Relaxed point defects in GaIn3Ge4Na4Se16 (P-4)

Each is one defect in a periodic cell, named by the atoms that it adds and removes. Nearby atoms may have rearranged, and its site needn't be the most stable one. Unless it was free, the lattice is the bulk crystal's, which may come from another functional.

One interstitial Ge atom (Ga2Ge9In6Na8Se32, charge +3, atomic moments summing to 0.7 μB), relaxed in r2SCAN+rVV10:
57
Lattice="0 9.1465 -9.128 9.1465 0 -9.128 -9.1465 0 -9.128" pbc="T T T"
Se -0.272 6.946 -23.815
Se 2.218 8.893 -21.963
Ge 2.381 6.894 -20.691
Na -2.213 6.952 -20.245
Se 4.403 7.037 -19.478
Se -0.212 2.195 -19.265
Se 0.478 6.813 -19.264
Se -4.881 6.914 -19.16
Ga 0.157 8.981 -18.297
In -4.477 4.512 -18.213
Se 2.237 4.271 -17.421
Se -2.091 8.683 -17.364
Se 6.964 8.797 -17.423
Se -2.031 4.883 -17.311
Ge 2.385 2.237 -16.241
Na -6.835 6.852 -16.157
Na 2.115 6.87 -16.125
Ge 7.007 6.872 -16.085
Na -2.253 2.215 -15.891
Ge -2.198 6.74 -15.885
Se 4.609 2.082 -15.286
Se 4.861 6.897 -15.092
Se 0.569 2.098 -14.743
Se -4.214 6.676 -14.701
Se -5.09 2.363 -14.644
Se -0.288 6.901 -14.515
Na 4.591 4.446 -13.77
In 0.056 4.438 -13.74
In -4.495 9.086 -13.725
In 4.587 9.104 -13.738
Se -2.142 0.199 -12.79
Se -2.357 4.073 -12.777
Se -6.701 4.852 -12.783
Se 2.223 8.662 -12.786
Se 7.012 4.365 -12.4
Se 2.217 4.653 -12.315
Na -2.134 6.853 -11.755
Ge -2.258 2.135 -11.474
Na -6.761 2.138 -11.38
Ge 6.951 2.233 -11.381
Ge 2.295 6.81 -11.325
Na 2.351 2.047 -10.942
Se 0.285 6.9 -10.102
Se -0.395 2.126 -9.955
Se 5.037 2.114 -10.024
Se -4.077 2.132 -9.942
In -4.562 4.692 -9.314
Ga 0.031 9.137 -9.22
Se -6.858 0.268 -8.385
Se 2.338 0.281 -8.272
Se 2.205 4.201 -8.256
Se -2.113 4.882 -8.338
Ge -2.167 2.2 -7.798
Ge 2.182 2.248 -6.957
Se 0.027 2.183 -5.89
In 0.053 4.523 -4.665
Se -2.111 0.398 -3.715

One interstitial Ge atom (Ga2Ge9In6Na8Se32, charge +1, atomic moments summing to 0.6 μB), relaxed in r2SCAN+rVV10:
57
Lattice="0 9.1465 -9.128 9.1465 0 -9.128 -9.1465 0 -9.128" pbc="T T T"
Se -0.294 6.91 -23.828
Se 2.235 8.882 -21.942
Ge 2.4 6.888 -20.667
Na -2.167 6.998 -20.279
Se 4.392 7.008 -19.421
Se -0.193 2.169 -19.295
Se 0.503 6.839 -19.244
Se -4.845 6.913 -19.184
In -4.454 4.514 -18.192
Ga 0.181 9.007 -18.244
Se -2.104 8.586 -17.456
Se 2.169 4.231 -17.435
Se 6.966 8.89 -17.335
Se -2.054 4.749 -17.207
Na 2.121 6.835 -16.275
Ge 2.32 2.235 -16.198
Na -6.846 6.847 -16.091
Ge 6.991 6.866 -16.13
Ge -2.176 6.73 -15.942
Na -2.245 2.191 -15.62
Se 4.511 2.129 -15.268
Se 4.826 6.825 -15.154
Se 0.535 2.136 -14.67
Se -4.202 6.716 -14.749
Se -5.038 2.337 -14.634
Se -0.239 6.953 -14.609
In 4.555 9.04 -13.793
In -4.514 9.122 -13.788
Na 4.604 4.442 -13.742
In 0.016 4.508 -13.743
Se -2.205 0.147 -12.911
Se -2.408 4.193 -12.908
Se -6.689 4.863 -12.773
Se 2.213 8.664 -12.769
Se 7.029 4.359 -12.419
Se 2.214 4.691 -12.344
Na -2.169 6.842 -11.723
Ge -2.232 2.179 -11.532
Na -6.714 2.158 -11.42
Ge 6.959 2.229 -11.39
Ge 2.302 6.823 -11.305
Na 2.304 2.072 -10.952
Se 5.005 2.137 -10.099
Se 0.289 6.89 -10.08
Se -4.138 2.151 -9.967
Se -0.319 2.122 -9.825
In -4.574 4.638 -9.273
Ga 0.006 9.126 -9.194
Se -2.106 4.944 -8.405
Se -6.905 0.254 -8.334
Se 2.399 0.288 -8.237
Se 2.251 4.208 -8.219
Ge -2.129 2.194 -7.869
Ge 2.224 2.248 -6.914
Se 0.138 2.146 -5.791
In 0.085 4.501 -4.682
Se -2.142 0.391 -3.719

One interstitial In atom (Ga2Ge8In7Na8Se32, charge +3), relaxed in r2SCAN+rVV10:
57
Lattice="0 9.1465 -9.128 9.1465 0 -9.128 -9.1465 0 -9.128" pbc="T T T"
Se -0.488 6.951 -23.792
In -4.57 9.123 -22.756
Se 2.142 8.943 -21.922
Ge 2.329 6.981 -20.596
Na -2.239 7.112 -20.047
Se 4.339 7.032 -19.37
Se -0.295 2.239 -19.183
Se 0.441 6.94 -19.165
Se -4.878 6.976 -19.021
Ga 0 9.145 -18.245
In -4.575 4.571 -17.98
Se 2.172 4.285 -17.496
Se 6.9 8.837 -17.364
Se -2.203 8.719 -17.317
Se -2.115 4.824 -17.153
Na 2.013 6.9 -16.414
Ge 2.237 2.352 -16.205
Ge 6.911 6.788 -16.207
Ge -2.181 6.819 -15.904
Na -2.258 2.195 -15.789
Na -6.886 6.947 -15.785
Se 4.425 2.336 -15.101
Se 4.72 6.805 -15.107
Se 0.488 2.188 -14.663
Se -4.975 2.346 -14.635
Se -4.169 6.796 -14.63
Se -0.231 6.984 -14.557
In 0.011 4.543 -13.764
In 4.57 4.572 -13.701
In 4.572 0.018 -13.621
Se -2.141 0.2 -12.797
Se 2.21 8.642 -12.761
Se -2.35 4.142 -12.749
Se -6.799 4.998 -12.748
Se 6.805 4.436 -12.293
Se 2.338 4.706 -12.292
Na -6.95 2.249 -11.663
Na -2.198 6.888 -11.655
Ge -2.331 2.159 -11.468
Ge 6.8 2.24 -11.203
Ge 2.347 6.904 -11.204
Na 2.241 2.032 -10.917
Se -4.342 2.101 -10.243
Se 0.296 6.907 -10.056
Se -0.442 2.202 -10.039
Se 4.88 2.164 -9.888
In -4.572 4.566 -9.428
Se -2.169 4.853 -8.369
Se -6.903 0.303 -8.233
Se 2.203 0.423 -8.189
Se 2.112 4.32 -8.025
Na -2.018 2.238 -7.277
Ge 2.181 2.323 -6.777
Se 0.233 2.155 -5.426
In -0.014 4.597 -4.635
Se -2.208 0.498 -3.628
Ga -0.001 -0.001 -0.007

One interstitial In atom (Ga2Ge8In7Na8Se32, charge +1), relaxed in r2SCAN+rVV10:
57
Lattice="0 9.1465 -9.128 9.1465 0 -9.128 -9.1465 0 -9.128" pbc="T T T"
Se -0.441 7.007 -23.776
In -0.022 4.624 -22.835
Se 2.221 8.802 -21.945
Ge 2.382 6.904 -20.553
Na -2.165 6.812 -20.376
Se -4.883 7.038 -19.283
Se -0.398 2.207 -19.244
Se 4.332 6.927 -19.242
Se 0.464 6.985 -19.167
Ga 8.849 9.107 -18.368
In 4.572 4.524 -18.202
In -4.578 4.665 -18.17
Se 2.077 4.149 -17.478
Se -2.09 5.049 -17.444
Se 6.684 8.741 -17.397
Se -1.761 8.989 -17.044
Na -2.264 2.324 -16.317
Na 2.243 6.846 -16.277
Ge 2.03 2.299 -16.002
Ge 6.808 6.804 -16.032
Ge -2.048 6.877 -15.939
Na -6.843 6.786 -15.468
Se 4.8 6.755 -14.798
Se -4.774 2.422 -14.725
Se 4.005 2.495 -14.704
Se 0.133 2.234 -14.646
Se -4.012 6.69 -14.621
Se -0.15 6.899 -14.582
In 4.604 9.142 -13.76
In 0.006 4.547 -13.51
Se -2.172 0.198 -12.667
Se 6.727 4.304 -12.714
Se -6.761 4.949 -12.736
Se 2.206 8.897 -12.742
Se 2.411 4.932 -12.561
Se -2.391 4.166 -12.546
Na -2.307 6.93 -11.656
Na -6.957 2.338 -11.479
Ge -2.231 2.137 -11.354
Na 2.321 2.246 -11.449
Ge 6.785 2.328 -11.432
Ge 2.22 6.979 -11.396
Se -4.309 2.125 -10.164
Se 4.878 2.258 -10.052
Se 0.223 6.915 -10.13
Se -0.259 2.255 -10.049
Ga 0.315 0.077 -9.161
In -4.58 0.017 -8.155
Se 2.481 0.454 -8.205
Se 2.19 4.398 -8.052
Se -2.181 4.772 -8.103
Se -7.388 0.172 -7.959
Ge 2.356 2.382 -6.825
Na -2.274 2.401 -6.366
Se 0.45 2.207 -5.442
In -4.589 0.036 -4.771
Se -2.244 0.447 -3.723

One interstitial In atom (Ga2Ge8In7Na8Se32, charge +2, atomic moments summing to 0.7 μB), relaxed in r2SCAN+rVV10:
57
Lattice="0 9.1465 -9.128 9.1465 0 -9.128 -9.1465 0 -9.128" pbc="T T T"
Se -0.47 6.963 -23.787
In -4.575 9.141 -22.797
Se 2.159 8.939 -21.901
Ge 2.346 6.986 -20.577
Na -2.247 7.099 -20.038
Se 4.347 7.027 -19.342
Se -0.248 2.225 -19.193
Se 0.447 6.937 -19.157
Se -4.914 6.963 -19.064
Ga 0 9.144 -18.246
In -4.575 4.571 -18.039
Se 2.183 4.252 -17.448
Se 6.921 8.884 -17.352
Se -2.207 8.717 -17.327
Se -2.123 4.823 -17.181
Na 2.018 6.893 -16.406
Ge 2.249 2.29 -16.181
Ge 6.897 6.848 -16.183
Ge -2.184 6.809 -15.919
Na -2.259 2.222 -15.781
Na -6.886 6.92 -15.778
Se 4.432 2.178 -15.176
Se 4.714 6.963 -15.178
Se 0.47 2.176 -14.657
Se -4.985 2.383 -14.631
Se -4.159 6.759 -14.627
Se -0.246 6.967 -14.567
In 4.576 0.001 -13.665
In -0.014 4.533 -13.719
In -9.134 4.607 -13.719
In 4.571 4.571 -13.716
Se -2.158 0.203 -12.775
Se -2.396 4.126 -12.751
Se -6.753 5.016 -12.75
Se 2.201 8.653 -12.767
Se 6.956 4.446 -12.235
Se 2.188 4.697 -12.234
Na -6.927 2.249 -11.677
Na -2.221 6.891 -11.674
Ge -2.347 2.156 -11.451
Ge 6.862 2.261 -11.228
Ge 2.284 6.883 -11.23
Na 2.248 2.043 -10.91
Se -4.348 2.109 -10.215
Se 0.247 6.92 -10.068
Se -0.448 2.203 -10.031
Se 4.915 2.177 -9.932
In -4.573 4.568 -9.369
Ga -0.001 9.146 -9.139
Se -2.182 4.884 -8.32
Se -6.925 0.255 -8.223
Se 2.205 0.425 -8.198
Se 2.119 4.319 -8.053
Na -2.017 2.243 -7.272
Ge 2.183 2.333 -6.791
Se 0.248 2.172 -5.435
Se -2.2 0.489 -3.634

Se in place of one Na atom (Ga2Ge8In6Na7Se33, charge +1), relaxed in r2SCAN+rVV10:
56
Lattice="0 9.1465 -9.128 9.1465 0 -9.128 -9.1465 0 -9.128" pbc="T T T"
Se -0.225 7.071 -23.838
In -0.031 4.714 -22.795
Se 2.459 8.962 -21.764
Na -2.331 6.878 -20.339
Ge 2.375 6.936 -20.348
Se -0.465 2.251 -19.304
Se 0.348 6.99 -19.185
Se -4.968 7.001 -19.109
Se 4.349 7.029 -19.113
In 4.576 4.594 -18.162
Se -2.228 4.69 -17.371
Se -2.219 8.673 -17.351
Se 2.115 4.378 -17.281
Se 6.894 8.976 -17.236
Na -6.989 6.883 -16.454
Ge 2.236 2.356 -16.087
Ge -2.302 6.68 -16.062
Ge 6.932 6.961 -15.987
Na 2.234 6.843 -15.654
Na -2.228 2.287 -15.599
Se 4.363 2.372 -15.05
Se -4.378 6.688 -14.904
Se 4.983 6.792 -14.673
Se 0.446 2.107 -14.582
Se -4.963 2.424 -14.624
Se -0.46 6.794 -14.589
In -4.583 0.017 -13.662
In 0.048 4.443 -13.527
Se 2.144 8.821 -12.758
Se 6.679 4.293 -12.728
Se -6.759 5.088 -12.664
Se -2.215 0.276 -12.638
Se -2.36 4.133 -12.609
Se 2.41 4.909 -12.528
Se 2.87 1.961 -11.582
Ge 6.836 2.219 -11.633
Na -2.31 6.832 -11.52
Na -6.907 2.336 -11.446
Ge -2.331 2.186 -11.263
Ge 2.241 6.947 -11.342
Se 4.818 1.986 -10.206
Se 0.246 6.962 -10.058
Se -4.33 2.178 -10.016
Se -0.348 2.215 -9.983
Ga 9.046 0.06 -9.178
In 4.461 4.552 -9.102
Ga 0.034 0.02 -9.046
Se -7.006 0.45 -8.357
Se 2.091 4.138 -8.218
Se -2.129 5.011 -8.19
Se 2.188 0.228 -7.969
Na -2.092 2.28 -7.224
Ge 2.218 2.266 -6.786
Se 0.282 2.299 -5.446
In -4.425 0.002 -4.992
Se -2.138 0.265 -3.793

Se in place of one Na atom (Ga2Ge8In6Na7Se33, charge +3), relaxed in r2SCAN+rVV10:
56
Lattice="0 9.1465 -9.128 9.1465 0 -9.128 -9.1465 0 -9.128" pbc="T T T"
Se -0.23 6.933 -23.849
In 0.087 4.603 -22.76
Na -2.297 6.888 -20.95
Ge 2.244 7.001 -20.323
Se -4.773 7.025 -19.256
Se -0.434 2.241 -19.173
Se 0.169 6.885 -19.183
Se 4.181 7.007 -18.994
In -4.367 4.657 -18.329
Ga -0.258 9.063 -18.296
Se 2.119 4.228 -17.397
Se 6.957 8.742 -17.388
Se -2.096 4.894 -17.171
Se -2.328 8.887 -17.145
Na -6.897 6.892 -16.388
Na 2.327 6.817 -16.194
Na -2.191 2.18 -16.091
Ge 2.214 2.311 -16.04
Ge 6.957 6.79 -16.046
Ge -2.274 6.868 -15.883
Se -4.871 2.366 -14.882
Se 4.184 2.435 -14.752
Se 4.955 6.726 -14.774
Se 0.309 2.129 -14.681
Se -4.367 6.802 -14.725
Se -0.248 6.931 -14.633
In 4.553 9.116 -13.821
In 4.518 0.073 -13.75
In -0.016 4.501 -13.694
Se -2.184 0.416 -12.953
Se 6.786 4.129 -12.811
Se 2.187 8.61 -12.84
Se -2.415 4.364 -12.681
Se -6.714 5.116 -12.604
Se 2.197 0.049 -12.334
Se 2.327 4.546 -12.335
Ge -2.383 2.309 -11.587
Ge 6.892 2.157 -11.531
Na -6.892 2.201 -11.339
Ge 2.356 6.795 -11.329
Na -2.304 6.901 -11.106
Se 2.238 2.204 -10.593
Se -4.191 2.102 -10.119
Se -0.437 2.178 -10.085
Se 4.944 2.164 -10.054
Se 0.399 6.91 -10.014
Ga -9.116 0.006 -9.148
In -4.574 4.507 -9.103
Se 2.186 4.085 -8.561
Se 2.137 0.472 -8.495
Se -6.885 0.402 -8.307
Se -2.14 4.814 -8.206
Ge 2.27 2.32 -6.928
Na -2.255 2.351 -6.621
Se 0.432 2.192 -5.505
Se -2.204 0.201 -3.664

Se in place of one Na atom (Ga2Ge8In6Na7Se33, charge -1), loosely relaxed in r2SCAN+rVV10:
56
Lattice="0 9.1465 -9.128 9.1465 0 -9.128 -9.1465 0 -9.128" pbc="T T T"
Se -0.404 6.825 -23.947
Se 1.615 8.583 -22.135
Ge 2.125 6.824 -20.638
Na -2.268 6.938 -20.037
Se 4.214 7.035 -19.531
Se -4.978 7.075 -19.074
Se -0.279 2.375 -19.016
Se 0.4 6.834 -18.993
Ga -0.025 0.092 -18.219
Ga 0.088 9.117 -18.238
Se 2.168 4.29 -17.409
Se -2.134 8.769 -17.263
Se 6.909 8.97 -17.246
Se -2.372 4.912 -17.089
Ge 6.804 6.877 -16.154
Ge 2.391 2.342 -16.1
Na 2.135 6.877 -16.089
Ge -2.281 6.891 -15.814
Na -6.803 6.972 -15.819
Na -2.232 2.348 -15.724
Se 4.504 2.556 -15.1
Se 4.819 6.732 -14.892
Se 0.502 2.19 -14.7
Se -4.989 2.369 -14.656
Se -0.318 6.877 -14.481
Se -4.236 7.111 -14.476
In 4.557 9.081 -13.79
In 8.978 4.503 -13.689
In 4.806 0.465 -13.596
In 0.171 4.461 -13.505
Se 2.186 8.771 -12.791
Se -2.227 0.148 -12.731
Se -2.298 4.063 -12.735
Se -6.946 4.759 -12.646
Se 6.721 4.404 -12.427
Se 2.417 4.79 -12.302
Se 3.07 0.947 -11.766
Na -2.288 6.887 -11.761
Ge -2.272 2.103 -11.407
Na -6.914 2.139 -11.342
Ge 2.259 6.921 -11.334
Ge 6.918 2.392 -11.211
Se -0.262 2.116 -10.166
Se -4.254 2.155 -10.119
Se 0.223 7.059 -10.128
Se 4.927 2.215 -9.943
In -4.644 4.66 -9.387
In 4.409 4.62 -9.111
Se -2.218 5.061 -8.513
Se -6.909 0.331 -8.227
Se 2.257 0.367 -8.112
Se 2.066 4.362 -8.033
Na -2.125 2.396 -7.519
Ge 2.169 2.344 -6.825
Se 0.162 2.148 -5.598
Se -1.944 0.549 -3.501

Se in place of one Na atom (Ga2Ge8In6Na7Se33, charge +2, atomic moments summing to 0.7 μB), loosely relaxed in r2SCAN+rVV10:
56
Lattice="0 9.1465 -9.128 9.1465 0 -9.128 -9.1465 0 -9.128" pbc="T T T"
Se -0.148 6.997 -23.878
In 0.076 4.671 -22.77
Se 2.192 9.099 -21.537
Na -2.349 6.922 -20.807
Ge 2.248 6.956 -20.264
Se -0.406 2.247 -19.241
Se 0.165 6.86 -19.171
Se -4.855 7.011 -19.249
Se 4.216 7.047 -18.991
In 4.616 4.559 -18.195
Ga -0.163 9.004 -18.124
Se 2.157 4.267 -17.363
Se 6.961 8.79 -17.381
Se -2.199 4.884 -17.28
Se -2.36 8.861 -17.203
Na -6.934 6.773 -16.585
Na -2.213 2.232 -16.071
Ge 2.202 2.318 -16.042
Ge -2.361 6.837 -15.952
Ge 7.01 6.852 -16.025
Na 2.329 6.694 -15.793
Se -4.888 2.429 -14.894
Se -4.439 6.771 -14.778
Se 0.294 2.161 -14.687
Se 4.176 2.42 -14.749
Se 5.051 6.781 -14.69
Se -0.387 6.923 -14.647
In 0.009 4.534 -13.67
Se -2.187 0.396 -12.898
Se 6.778 4.185 -12.791
Se 2.185 8.827 -12.834
Se -2.346 4.318 -12.587
Se 2.383 4.836 -12.574
Se -6.717 5.107 -12.576
Ge 6.887 2.173 -11.567
Ge -2.302 2.258 -11.488
Ge 2.327 6.926 -11.442
Na -6.835 2.299 -11.301
Na -2.308 6.937 -11.175
Se 2.292 1.901 -10.839
Se -0.283 2.056 -10.1
Se 4.93 2.081 -10.141
Se 0.38 6.959 -10.095
Se -4.146 2.137 -10.038
In 4.637 4.575 -9.282
Se 2.139 3.972 -8.614
Se -6.904 0.403 -8.295
Se -2.101 4.859 -8.169
Se 2.07 0.148 -8.03
Ge 2.243 2.263 -6.949
Na -2.258 2.329 -6.654
Se 0.402 2.287 -5.5
In -4.595 0.041 -4.695
In 4.556 0.059 -4.701
Se -2.176 0.228 -3.739
Ga 0.024 0.032 -0.056

Se in place of one Ga atom (GaGe8In6Na8Se33, charge +1), relaxed in r2SCAN+rVV10:
56
Lattice="0 9.1465 -9.128 9.1465 0 -9.128 -9.1465 0 -9.128" pbc="T T T"
Se -0.314 7.045 -23.915
In -0.096 4.714 -22.751
In -4.535 9.075 -22.779
Se 2.159 9.018 -21.759
Ge 2.333 7.043 -20.487
Na -2.25 6.85 -20.031
Se 4.381 7.011 -19.317
Se -0.348 2.61 -19.17
Se -4.952 6.946 -19.08
Se 0.448 6.957 -19.051
In -4.574 4.572 -18.084
Se 7.064 8.821 -17.595
Se 2.139 4.287 -17.446
Se -2.149 4.929 -17.19
Se -2.21 8.786 -17.188
Ge 2.168 2.311 -16.191
Ge 6.974 6.825 -16.187
Na -2.323 2.272 -16.06
Na 2.104 6.849 -16.099
Na -6.83 6.869 -16.04
Ge -2.237 6.848 -15.828
Se 4.252 2.219 -15.114
Se 4.884 6.938 -15.125
Se 0.304 2.096 -14.798
Se -4.904 2.359 -14.569
Se -4.238 6.784 -14.569
Se -0.314 6.886 -14.454
In 4.534 0.069 -13.658
In 0.092 4.425 -13.629
Se -2.314 4.048 -12.693
Se -6.838 5.095 -12.691
Se 2.212 8.645 -12.702
Se -2.157 0.123 -12.63
Se 6.649 4.434 -12.634
Se 2.493 4.706 -12.638
Na -6.947 2.323 -11.709
Na -2.216 6.817 -11.717
Ge -2.331 2.1 -11.361
Ge 6.834 2.449 -11.355
Ge 2.316 6.69 -11.359
Na 2.254 2.289 -10.905
Se -4.38 2.131 -10.191
Se 0.349 6.529 -10.046
Se -0.446 2.191 -9.924
Se 4.955 2.194 -9.946
Se 0.001 9.137 -9.698
In -4.574 4.57 -9.279
Ga 0 0.002 -8.99
Se -7.062 0.311 -8.467
Se -2.144 4.846 -8.309
Se 2.208 0.364 -8.058
Se 2.147 4.22 -8.057
Na -2.113 2.293 -6.947
Ge 2.239 2.3 -6.696
Se 0.318 2.254 -5.321
Se -2.217 0.498 -3.576

Se in place of one Ga atom (GaGe8In6Na8Se33, charge +2, atomic moments summing to 0.7 μB), relaxed in r2SCAN+rVV10:
56
Lattice="0 9.1465 -9.128 9.1465 0 -9.128 -9.1465 0 -9.128" pbc="T T T"
Se -0.305 7.062 -23.899
In -0.05 4.724 -22.758
Se 2.166 9.003 -21.785
Ge 2.348 7.046 -20.491
Na -2.242 6.894 -20.042
Se 4.384 7.021 -19.29
Se -0.331 2.512 -19.208
Se -4.95 6.958 -19.07
Se 0.458 6.956 -19.066
In -4.575 4.573 -18.086
Se 7.013 8.802 -17.553
Se 2.108 4.301 -17.453
Se -2.148 4.876 -17.185
Se -2.207 8.768 -17.212
Ge 2.162 2.352 -16.162
Ge 6.981 6.786 -16.155
Na 2.115 6.866 -16.09
Na -2.351 2.237 -16.001
Na -6.796 6.905 -15.978
Ge -2.215 6.836 -15.856
Se 4.25 2.258 -15.093
Se 4.889 6.887 -15.095
Se 0.3 2.08 -14.781
Se -4.933 2.35 -14.59
Se -4.207 6.793 -14.583
Se -0.31 6.879 -14.466
In 4.542 0.079 -13.675
In 4.603 9.066 -13.676
In 0.049 4.415 -13.634
Se -2.171 0.137 -12.652
Se -2.35 4.049 -12.69
Se -6.798 5.093 -12.688
Se 2.194 8.634 -12.729
Se 6.698 4.463 -12.599
Se 2.446 4.677 -12.598
Na -6.875 2.322 -11.767
Na -2.276 6.82 -11.777
Ge -2.35 2.098 -11.362
Ge 6.787 2.446 -11.383
Ge 2.359 6.695 -11.384
Na 2.241 2.246 -10.913
Se -4.385 2.123 -10.162
Se 0.326 6.627 -10.086
Se -0.458 2.191 -9.94
Se 4.949 2.186 -9.939
Se -0.003 9.139 -9.55
In -4.575 4.572 -9.288
Ga -0.001 0.001 -9.016
Se -7.018 0.331 -8.427
Se -2.115 4.837 -8.318
Se 2.208 0.379 -8.089
Se 2.147 4.271 -8.05
Na -2.116 2.276 -6.941
Ge 2.215 2.308 -6.726
Se 0.315 2.261 -5.33
Se -2.196 0.507 -3.601

Se in place of one In atom (Ga2Ge8In5Na8Se33, charge +1), relaxed in r2SCAN+rVV10:
56
Lattice="0 9.1465 -9.128 9.1465 0 -9.128 -9.1465 0 -9.128" pbc="T T T"
Se -0.319 6.798 -24.039
In 0.007 4.575 -22.699
Se 2.161 8.873 -21.881
Ge 2.293 6.994 -20.46
Na -2.302 6.919 -20.338
Se -0.284 2.227 -19.213
Se 0.333 6.948 -19.145
Se -4.936 6.988 -19.142
Se 4.188 7.183 -19.037
In -4.575 4.57 -18.23
Ga -0.002 9.145 -18.182
Se 2.455 4.274 -17.498
Se 6.899 8.836 -17.391
Se -2.154 4.886 -17.3
Se -2.22 8.774 -17.265
Na -2.359 2.277 -16.103
Ge 2.353 2.269 -16.089
Na -6.786 6.869 -16.117
Ge 6.797 6.88 -16.09
Na 2.248 6.907 -16.046
Ge -2.23 6.811 -15.946
Se 0.322 2.345 -14.907
Se 4.272 2.398 -14.754
Se 4.881 6.747 -14.753
Se -4.924 2.396 -14.679
Se -4.228 6.748 -14.681
Se -0.306 6.934 -14.591
In 4.583 9.142 -13.716
In -0.011 4.566 -13.57
Se -2.159 0.278 -12.751
Se 2.197 8.778 -12.745
Se -2.4 4.18 -12.559
Se 6.762 4.298 -12.58
Se 2.378 4.846 -12.575
Se -6.749 4.966 -12.562
Na -6.792 2.207 -11.377
Ge 6.865 2.275 -11.365
Na -2.349 6.936 -11.373
Ge 2.281 6.87 -11.362
Ge -2.298 2.153 -11.325
Na 2.299 2.225 -11.204
Se 0.284 6.924 -10.08
Se -0.336 2.2 -10.012
Se 4.937 2.152 -10.014
Se -4.193 1.963 -9.908
Se -4.579 4.58 -9.569
Se -2.462 4.879 -8.379
Se -6.901 0.315 -8.264
Se 2.151 4.254 -8.173
Se 2.217 0.367 -8.137
Na -2.25 2.245 -6.94
Ge 2.226 2.329 -6.817
Se 0.301 2.207 -5.465
In -4.579 0.003 -4.591
Se -2.195 0.362 -3.615
Ga 0 0.004 -0.045

Na in place of one Se atom (Ga2Ge8In6Na9Se31, charge +1), loosely relaxed in r2SCAN+rVV10:
56
Lattice="0 9.1465 -9.128 9.1465 0 -9.128 -9.1465 0 -9.128" pbc="T T T"
Ga 0 9.07 -27.174
Se -0.797 6.519 -23.2
Se 2.314 8.732 -21.984
Ge 2.364 6.789 -20.624
Na -2.154 7.205 -20.419
Se 0.435 6.893 -19.252
Se 4.312 6.921 -19.304
Se -4.796 7.142 -19.207
Se -0.347 2.156 -18.909
Ga 0.098 9.14 -18.366
In -4.457 4.736 -18.219
Se -2.114 8.644 -17.48
Se 2.228 4.141 -17.379
Se -2.061 4.748 -17.221
Se 6.998 8.848 -16.966
Na 2.159 6.911 -16.589
Ge 2.352 2.242 -15.987
Ge -2.093 6.775 -16.014
Ge 6.758 6.798 -15.826
Na -2.148 2.276 -15.562
Na -7.093 6.719 -15.343
Se 4.52 2.248 -15.023
Se 4.567 6.897 -14.921
Se -4.968 2.397 -14.793
Se -4.068 6.778 -14.722
Se -0.13 6.985 -14.728
Se 0.564 2.227 -14.458
In 0.045 4.646 -13.659
In 8.935 4.06 -13.28
Na 4.82 4.561 -13.308
Se -2.267 0.396 -12.905
Se -2.379 4.277 -12.72
Se -6.846 4.736 -12.692
Se 2.074 8.898 -12.593
Se 2.203 4.875 -12.263
Ge 7.37 2.47 -11.648
Ge -2.283 2.273 -11.476
Na -2.173 6.939 -11.417
Na 2.344 2.029 -11.184
Ge 2.286 6.998 -11.214
Se 5.113 2.953 -10.988
Na -6.874 2.22 -10.944
Se -0.317 2.207 -10.156
Se -4.152 2.127 -10.055
Se 0.316 6.912 -9.907
In -4.505 4.55 -9.166
Se 2.338 0.475 -8.429
Se 2.26 4.399 -8.199
Se -2.155 4.95 -8.127
Se -6.929 0.166 -7.972
Na -2.125 2.176 -7.463
Ge 2.239 2.379 -6.987
Se 0.257 2.044 -5.76
In -4.379 0.007 -4.58
In 4.398 0.068 -4.559
Se -1.991 0.378 -3.65

Na in place of one Se atom (Ga2Ge8In6Na9Se31, charge -1), relaxed in r2SCAN+rVV10:
56
Lattice="0 9.1465 -9.128 9.1465 0 -9.128 -9.1465 0 -9.128" pbc="T T T"
Se -0.251 6.951 -23.754
In -0.118 4.656 -22.535
Se 2.418 9.094 -21.576
Ge 2.404 7.023 -20.451
Na -2.386 6.892 -20.109
Se 4.468 6.945 -19.279
Se -0.317 2.224 -19.211
Se 0.42 6.957 -19.15
Se -5.068 7.025 -19.046
Se -2.27 5.048 -17.521
Se 2.205 4.298 -17.361
Se -2.275 8.903 -17.266
Se 7.113 8.86 -17.198
Na -1.916 2.522 -16.312
Na -6.854 6.767 -16.242
Ge 2.269 2.32 -16.055
Ge -2.323 6.843 -16.062
Ge 6.981 6.821 -15.979
Na 2.183 6.82 -15.889
Se -4.709 2.253 -15.208
Se 4.255 2.438 -14.8
Se -4.312 6.791 -14.76
Se 4.923 6.772 -14.84
Se 0.369 2.183 -14.661
Se -0.419 6.938 -14.628
In 0.015 4.559 -13.686
Se 2.231 8.876 -12.846
Se -2.219 0.209 -12.707
Se -2.374 4.164 -12.717
Se 2.399 4.993 -12.711
Se -6.779 5.075 -12.641
Se 6.711 4.257 -12.357
Na -2.222 6.973 -11.946
Na -6.941 2.346 -11.468
Ge -2.361 2.18 -11.439
Ge 2.304 6.995 -11.41
Na 2.143 2.575 -11.169
Ge 6.579 2.073 -11.141
Se 0.229 7.019 -10.254
Se -4.34 2.184 -10.172
Se -0.438 2.216 -10.065
In 4.482 4.281 -9.755
Ga -9.039 0.054 -9.223
Na 4.628 0.643 -9.23
Ga -0.096 0.009 -9.136
In -4.469 4.543 -9.062
Se 1.931 4.22 -8.288
Se -6.85 0.33 -8.205
Se -2.063 4.824 -8.116
Se 2.02 0.32 -8.005
Ge 2.193 2.434 -6.878
Na -2.083 2.242 -6.522
Se 0.519 2.288 -5.226
In 4.605 0.023 -4.723
In -4.488 0.056 -4.673
Se -2.092 0.484 -3.86
